Relaxed surfaces of BiSc3Te2 (R-3m)

Miller indices refer to the conventional cell with roughly a = 4.2 Å, c = 30.9 Å. A slab's termination, or an adsorbate's site, needn't be the most stable one. Unless it was free, the lattice is the bulk crystal's, which may come from another functional.

A (01-12) slab with H added as an adsorbate (Bi6HSc18Te12), relaxed in RPBE with the first 24 atoms held:
37
Lattice="8.5269 0 0 0 10.6741 0 0 0 25.2732" pbc="T T F"
Te 0 2.224 6.292
Te 4.263 2.224 6.292
Sc 2.132 0.262 7.263
Sc 6.395 0.262 7.263
Bi 0 8.851 7.484
Bi 4.263 8.851 7.484
Sc 2.132 3.435 7.969
Sc 6.395 3.435 7.969
Sc 2.132 7.144 8.689
Sc 6.395 7.144 8.689
Te 0 5.065 9.369
Te 4.263 5.065 9.369
Te 2.132 1.323 9.938
Te 6.395 1.323 9.938
Sc 0 9.99 10.496
Sc 4.263 9.99 10.496
Sc 0 2.783 11.387
Sc 4.263 2.783 11.387
Bi 2.132 8.12 11.387
Bi 6.395 8.12 11.387
Sc 0 6.249 12.277
Sc 4.263 6.249 12.277
Te 2.132 4.243 12.835
Te 6.395 4.243 12.835
Te 4.313 0.492 13.326
Te 8.477 0.492 13.326
Sc 6.395 9.068 14.091
Sc 2.132 9.231 14.247
Sc 2.132 1.902 14.836
Sc 6.395 2.12 14.781
Bi 0.007 7.369 15.29
Bi 4.256 7.369 15.29
Sc 2.132 5.27 15.516
Sc 6.395 5.289 15.513
H 2.132 0.049 15.593
Te 0.002 3.31 16.445
Te 4.261 3.31 16.445

A (01-12) slab with NH2 added as an adsorbate (Bi6H2NSc18Te12), relaxed in RPBE with the first 24 atoms held:
39
Lattice="8.5269 0 0 0 10.6741 0 0 0 25.2732" pbc="T T F"
Te 0 2.224 6.292
Te 4.263 2.224 6.292
Sc 2.132 0.262 7.263
Sc 6.395 0.262 7.263
Bi 0 8.851 7.484
Bi 4.263 8.851 7.484
Sc 2.132 3.435 7.969
Sc 6.395 3.435 7.969
Sc 2.132 7.144 8.689
Sc 6.395 7.144 8.689
Te 0 5.065 9.369
Te 4.263 5.065 9.369
Te 2.132 1.323 9.938
Te 6.395 1.323 9.938
Sc 0 9.99 10.496
Sc 4.263 9.99 10.496
Sc 0 2.783 11.387
Sc 4.263 2.783 11.387
Bi 2.132 8.12 11.387
Bi 6.395 8.12 11.387
Sc 0 6.249 12.277
Sc 4.263 6.249 12.277
Te 2.132 4.243 12.835
Te 6.395 4.243 12.835
Te 4.31 0.498 13.336
Te 8.481 0.498 13.336
Sc 6.395 9.085 14.08
Sc 2.132 9.195 14.32
Sc 6.395 2.119 14.779
Sc 2.132 1.899 14.915
Bi 4.278 7.356 15.292
Bi 8.513 7.356 15.292
Sc 2.132 5.285 15.511
Sc 6.395 5.28 15.511
N 2.132 10.663 16.004
Te 4.275 3.333 16.466
Te 8.516 3.333 16.466
H 1.318 10.545 16.616
H 2.946 10.545 16.616
